Relaxed surfaces of Er2Ni2I (R-3m)

Miller indices refer to the conventional cell with roughly a = 4.0 Å, c = 25.0 Å. A slab's termination, or an adsorbate's site, needn't be the most stable one. Unless it was free, the lattice is the bulk crystal's, which may come from another functional.

A (0001) slab (4 Er, 2 I and 4 Ni atoms), relaxed in r2SCAN with the first 4 atoms held:
10
Lattice="3.9891 0 0 -1.9945 3.4546 0 0 0 29.3117" pbc="T T F"
Ni 0 2.303 11.71
Ni 0 0 11.82
Er 1.995 1.152 13.422
I 0 2.303 15.89
I 0 0 7.855
Er 1.995 1.152 9.968
Er 0 0 18.297
Ni 1.995 1.152 19.976
Ni 0 2.303 20.013
Er 0 0 21.549

A (11-26) slab (12 Er, 6 I and 12 Ni atoms), relaxed in r2SCAN:
30
Lattice="6.9093 0 0 2.3031 9.1636 0 0 0 25.7008" pbc="T T F"
Er 2.266 2.421 7.959
I 3.317 8.658 8.099
Ni 4.626 3.936 8.417
Ni 6.954 3.919 8.379
Er 2.327 5.423 9.238
Er 5.81 1.621 9.483
I 6.887 7.71 10.05
Ni 3.508 3.09 10.186
Ni 1.131 3.198 10.265
Er 5.776 4.654 10.811
Er 2.322 0.726 11.234
I 3.457 6.838 11.943
Ni 6.893 2.186 11.961
Ni 4.639 2.278 12.009
Er 2.334 3.736 12.699
Er 8.03 8.994 13.002
Ni 3.422 1.289 13.692
Ni 1.168 1.381 13.74
I 6.907 5.893 13.757
Er 5.739 2.841 14.467
Er 4.588 8.076 14.89
Ni 6.93 0.369 15.435
Ni 4.553 0.477 15.515
I 3.477 5.021 15.65
Er 2.251 1.946 16.218
Er 8.037 7.308 16.463
Ni 3.41 8.811 17.322
Ni 5.738 8.795 17.284
I 7.046 4.073 17.602
Er 5.794 1.146 17.742

A (0001) slab (8 Er, 4 I and 8 Ni atoms), relaxed in r2SCAN:
20
Lattice="3.9891 0 0 0 6.9093 0 0 0 31.7796" pbc="T T F"
I 0 6.858 7.822
Er 1.995 1.084 10.089
Er 0 4.679 10.148
Ni 0 2.292 11.692
Ni 1.995 3.438 11.714
Ni 1.995 5.768 11.767
Ni 0 0.021 11.897
Er 1.995 1.18 13.44
Er 0 4.584 13.427
I 0 2.308 15.887
I 1.995 5.753 15.893
Er 0 6.881 18.339
Er 1.995 3.477 18.353
Ni 1.995 1.131 19.883
Ni 0 2.293 20.013
Ni 0 4.623 20.065
Ni 1.995 5.769 20.087
Er 1.995 3.382 21.632
Er 0 0.067 21.69
I 1.995 1.203 23.958

A (11-29) slab (14 Er, 7 I and 14 Ni atoms), relaxed in r2SCAN with the first 12 atoms held:
35
Lattice="6.9093 0 0 -1.1515 10.1913 0 0 0 26.9131" pbc="T T F"
Ni 5.758 7.456 11.81
Ni 3.455 7.546 11.874
Er 4.606 4.989 12.484
I 3.455 1.82 12.649
Er 1.152 8.842 12.815
Ni 2.303 6.285 13.424
Ni 0 6.375 13.489
Er 1.152 3.818 14.098
I 0 0.649 14.264
Er 4.606 7.671 14.429
Ni 5.758 5.114 15.039
Ni 3.455 5.204 15.104
Er 1.149 8.56 7.909
Ni 5.767 9.848 8.63
Ni 3.427 9.895 8.674
I 3.336 4.27 9.219
Er 4.561 7.399 9.321
Er 2.289 1.012 9.723
Ni -0.045 8.711 10.271
Ni 2.324 8.706 10.262
I -0.029 3.058 10.94
Er 1.198 6.144 10.903
Er 4.621 10.126 11.139
Er 4.6 2.56 15.759
I 2.313 9.618 15.903
Er 1.129 6.525 16.065
Ni 2.337 3.858 16.565
Ni -0.038 3.968 16.669
Er 1.133 1.471 17.158
I 5.823 8.392 17.531
Er 4.564 5.296 17.641
Ni 5.728 2.798 18.229
Ni 3.41 2.784 18.276
Er 1.199 4.164 18.996
I 2.414 6.923 19.364

A (1 2 -3 11) slab (20 Er, 10 I and 20 Ni atoms), relaxed in r2SCAN:
50
Lattice="10.2562 0 0 3.8788 9.8155 0 0 0 25.978" pbc="T T F"
I 10.208 4.907 7.574
Er 1.979 2.48 7.905
Ni 5.287 5.795 7.945
Ni 4.244 3.774 8.191
Er 7.448 7.604 8.313
Er 2.708 6.091 8.795
I 10.821 8.76 8.759
Ni 6.284 9.745 9.002
Ni 5.101 7.657 9.257
Er 4.606 1.339 9.496
Er 9.878 0.106 9.955
I 7.704 2.633 10.047
Ni 3.095 3.658 10.127
Ni 1.921 1.671 10.428
Er 5.465 5.097 10.397
Er 10.641 3.911 11.019
Ni 3.842 7.33 11.126
I 8.473 6.421 11.175
Ni 2.72 5.421 11.479
Er 6.167 8.856 11.566
Er 11.434 7.656 12.109
Ni 0.702 1.306 12.317
I 5.31 0.312 12.452
Ni 13.766 9.101 12.58
Er 3.042 2.845 12.791
Er 8.332 1.577 13.187
Ni 11.744 5.136 13.398
I 6.065 4.11 13.526
Ni 10.673 3.116 13.661
Er 3.82 6.581 13.869
Er 9.086 5.381 14.412
Ni 12.533 8.817 14.499
I 6.78 7.816 14.803
Ni 11.411 6.907 14.852
Er 0.733 0.511 14.959
Ni 9.453 2.751 15.55
Er 9.789 9.14 15.581
Ni 8.279 0.764 15.851
I 3.67 1.789 15.931
Er 11.753 4.315 16.023
Er 6.769 3.082 16.482
Ni 10.153 6.58 16.721
Ni 8.969 4.492 16.976
I 4.432 5.477 17.219
Er 12.545 8.146 17.183
Er 7.806 6.633 17.665
Ni 7.13 0.647 17.787
Ni 9.966 8.442 18.033
Er 9.396 1.942 18.073
I 5.045 9.33 18.404

A (01-12) slab (20 Er, 10 I and 20 Ni atoms), relaxed in r2SCAN with the first 26 atoms held:
50
Lattice="7.9781 0 0 0 8.5653 0 0 0 31.917" pbc="T T F"
I 1.995 2.425 12.091
I 5.984 2.425 12.091
Er 0 8.303 12.537
Er 3.989 8.303 12.537
Ni 1.995 6.451 13.215
Ni 5.984 6.451 13.215
Ni 0 6.035 14.295
Ni 3.989 6.035 14.295
Er 1.995 4.183 14.973
Er 5.984 4.183 14.973
I 0 1.496 15.419
I 3.989 1.496 15.419
Er 1.995 7.374 15.864
Er 5.984 7.374 15.864
Ni 0 5.522 16.543
Ni 3.989 5.522 16.543
Ni 1.995 5.106 17.622
Ni 5.984 5.106 17.622
Er 0 3.254 18.301
Er 3.989 3.254 18.301
I 1.995 0.567 18.746
I 5.984 0.567 18.746
Er 0 6.446 19.192
Er 3.989 6.446 19.192
Ni 1.995 4.593 19.87
Ni 5.984 4.593 19.87
Ni 0.006 7.779 7.796
I 3.99 3.257 8.421
I 0.001 3.299 8.503
Er 1.957 5.967 8.563
Er 6.025 5.967 8.563
Er 1.989 0.626 9.312
Er 5.992 0.627 9.314
Ni 3.99 7.437 9.63
Ni 0 7.38 9.982
Ni 2.08 6.984 10.969
Ni 5.9 6.982 10.968
Er 3.99 5.108 11.648
Er 0 5.112 11.68
Ni 4.021 4.17 20.899
Ni 7.946 4.171 20.9
Er 1.994 2.356 21.681
Er 5.983 2.336 21.778
I 0 8.203 22.341
I 3.988 8.203 22.34
Er 1.994 5.558 22.393
Er 5.983 5.549 22.457
Ni 0.105 3.743 23.09
Ni 3.883 3.743 23.088
Ni 5.982 3.531 24.044

A (11-20) slab (12 Er, 6 I and 12 Ni atoms), relaxed in r2SCAN:
30
Lattice="6.9093 0 0 2.3031 8.2498 0 0 0 25.2527" pbc="T T F"
I 4.606 4.125 7.464
Ni 2.294 0.088 7.664
Ni 6.918 8.162 7.664
Er 6.809 1.62 7.897
Er 2.403 6.63 7.897
I 1.152 4.125 9.515
Er 3.456 1.664 9.56
Er 5.756 6.586 9.56
Ni 5.716 0.029 9.666
Ni 3.496 8.221 9.666
Ni 2.33 0.053 11.642
I 4.606 4.125 11.623
Ni 6.882 8.196 11.642
Er 6.881 1.655 11.653
Er 2.331 6.595 11.653
Ni 5.785 0.053 13.611
Er 3.426 1.655 13.6
I 1.152 4.125 13.63
Er 5.786 6.595 13.6
Ni 3.427 8.196 13.611
Ni 2.261 0.029 15.586
Ni 6.951 8.221 15.586
Er 6.911 1.664 15.693
I 4.606 4.125 15.738
Er 2.302 6.586 15.693
Er 3.354 1.62 17.356
Er 5.858 6.63 17.356
Ni 5.749 0.088 17.589
Ni 3.464 8.162 17.589
I 1.152 4.125 17.788

A (12-38) slab (36 Er, 18 I and 36 Ni atoms), relaxed in r2SCAN:
90
Lattice="10.5541 0 0 -4.5232 17.9091 0 0 0 26.1067" pbc="T T F"
I 6.212 6.524 7.606
Ni 2.079 2.234 8.227
I 2.07 16.006 8.228
Ni 5.054 11.027 8.311
Er 4.573 0.887 8.376
Er 8.232 4.198 8.43
Ni -0.191 2.485 8.475
Er 0.741 12.972 8.464
I -0.587 7.109 8.602
Er 7.488 9.523 8.553
Ni 2.791 11.311 8.558
Ni 6.146 2.587 9.335
Ni -1.463 11.448 9.348
Er 1.397 4.589 9.419
Er 4.405 13.437 9.421
Er 8.257 1.069 9.566
Ni 3.76 2.904 9.637
Ni 6.76 11.716 9.644
Er 0.67 9.925 9.687
I 5.989 16.315 9.711
I 3.045 7.475 10.03
Ni -0.758 3.203 10.528
Er 5.295 5.115 10.509
Er 1.468 1.482 10.577
Ni 2.249 12.136 10.586
Er -2.295 13.983 10.625
Er 4.473 10.377 10.699
Ni 7.529 3.554 10.916
Ni -0.047 12.401 10.911
I -0.777 16.939 10.935
I 6.835 8.02 11.338
Ni 2.964 3.657 11.62
Ni 5.998 12.55 11.62
Er 5.272 2.05 11.827
Er 1.467 14.55 11.829
Er 9.059 5.631 11.873
Er -2.26 10.942 11.891
Ni 0.756 3.959 12.03
Ni 3.798 12.881 12.052
I 2.998 17.452 12.316
I 0.019 8.554 12.576
Er 2.296 6.082 12.942
Er 5.286 15.025 12.89
Ni 6.779 4.231 12.971
Ni -0.749 13.196 12.954
Ni 4.529 4.401 13.136
Er 9.012 2.549 13.165
Er 1.498 11.515 13.217
Ni -3.02 13.345 13.152
I 0.735 0.077 13.531
I 3.787 9.089 13.791
Ni -0.002 4.673 14.076
Ni 2.987 13.659 14.055
Er 2.249 3 14.234
Er -1.51 15.598 14.215
Er 6.036 6.581 14.28
Er 5.318 11.99 14.277
Ni 8.344 4.974 14.487
Ni 0.787 13.99 14.486
I 4.473 0.612 14.769
Ni 3.779 5.078 15.191
I 7.561 9.602 15.171
Ni 6.831 14.14 15.196
Er 2.312 16.163 15.408
Er -0.714 7.149 15.53
Er -1.474 12.557 15.482
Ni 4.536 14.404 15.521
Er 6.013 3.516 15.598
Ni 1.512 5.428 15.579
I 8.263 1.156 16.077
I 0.795 10.226 16.395
Er 6.115 16.615 16.42
Ni 7.548 5.727 16.469
Er 3.051 7.562 16.541
Ni 0.025 14.825 16.463
Er -0.643 4.043 16.688
Er 2.38 13.103 16.686
Ni 5.162 6.044 16.772
Ni -2.307 15.093 16.759
I 1.341 1.523 17.505
Ni 3.994 15.23 17.549
Ni 0.945 6.146 17.632
Er 6.044 13.568 17.643
Er -0.703 17.017 17.554
Er 3.076 4.434 17.677
Er 6.735 7.744 17.731
Ni 1.73 15.514 17.796
Ni -1.325 6.397 17.88
I 4.715 10.534 17.879
I 5.096 2.107 18.5

A (12-38) slab (18 Er, 9 I and 18 Ni atoms), relaxed in r2SCAN:
45
Lattice="9.4486 0 0 -3.3683 10.0022 0 0 0 26.1924" pbc="T T F"
Er 1.159 6.904 7.992
I -1.971 7.405 8.002
Ni 2.094 9.408 8.006
Ni 3.259 5.072 8.693
Er 2.95 0.128 9.041
Ni 3.824 2.819 9.056
Er 4.113 7.797 9.101
I 9.164 0.784 9.245
Er 1.332 3.567 10.039
Ni 1.683 8.524 10.061
Er 5.872 1.151 10.178
Ni 2.196 6.216 10.302
I 7.475 4.12 10.562
Ni 3.377 1.956 11.115
Er 4.265 4.552 11.201
Er -0.414 7.01 11.305
Ni 0.43 9.719 11.576
I 5.785 7.53 11.877
Ni 1.653 5.31 12.329
Er 1.252 0.433 12.453
Ni 2.139 3.129 12.622
Er 2.513 7.965 12.598
I 7.436 0.913 13.096
Er -0.457 3.864 13.594
Ni -0.083 8.7 13.571
Er 4.172 1.394 13.739
Ni 0.403 6.519 13.863
I 5.72 4.299 14.315
Ni 1.626 2.11 14.617
Er 2.47 4.818 14.888
Er -2.209 7.276 14.991
Ni -1.321 9.873 15.077
I 4.03 7.709 15.63
Ni -0.14 5.613 15.89
Er 9.001 0.675 16.015
Ni 0.373 3.304 16.131
Er 0.724 8.262 16.153
I 5.709 1.042 16.947
Er 7.391 4.032 17.091
Ni -1.768 9.01 17.136
Er 2.474 1.699 17.152
Ni -1.203 6.757 17.499
Ni -0.038 2.42 18.187
I 4.027 4.424 18.19
Er 0.897 4.924 18.2

A (12-35) slab (18 Er, 9 I and 18 Ni atoms), relaxed in r2SCAN:
45
Lattice="8.5653 0 0 0.9289 10.5131 0 0 0 25.7976" pbc="T T F"
I 4.163 1.923 7.636
Er 2.243 10.459 7.849
Ni 9.265 8.046 7.867
Ni 8.84 5.796 8.11
Er 6.983 3.85 8.281
I 4.333 5.709 8.884
Ni 8.446 1.619 9.012
Er 1.653 3.567 9.03
Er 7.036 7.555 9.325
Ni 8.915 9.773 9.342
Er 1.675 7.37 10.11
Ni 8.35 5.297 10.245
I 4.354 9.452 10.16
Er 6.048 0.977 10.509
Ni 7.824 3.077 10.676
Er 0.66 0.683 11.422
Ni 8.327 9.039 11.407
I 3.367 2.74 11.666
Ni 7.909 6.857 11.837
Er 6.016 4.776 11.865
Ni 7.347 2.377 12.799
Er 0.657 4.471 12.761
I 3.354 6.515 12.899
Ni 6.997 0.139 12.998
Er 6.051 8.558 13.037
Er 9.257 8.254 13.933
Ni 7.363 6.172 13.96
I 3.341 10.289 14.131
Er 5.119 1.834 14.376
Ni 6.946 3.991 14.391
Ni 7.449 9.953 15.122
Er 8.296 1.54 15.288
I 2.354 3.578 15.638
Ni 6.922 7.733 15.553
Er 5.032 5.66 15.688
Ni 6.357 3.257 16.456
Er 8.236 5.474 16.473
Ni 5.897 0.898 16.785
Er 5.054 9.463 16.767
I 2.375 7.321 16.914
Er 8.29 9.18 17.517
Ni 6.433 7.234 17.688
Er 4.464 2.571 17.949
Ni 6.008 4.984 17.931
I 1.616 0.593 18.161
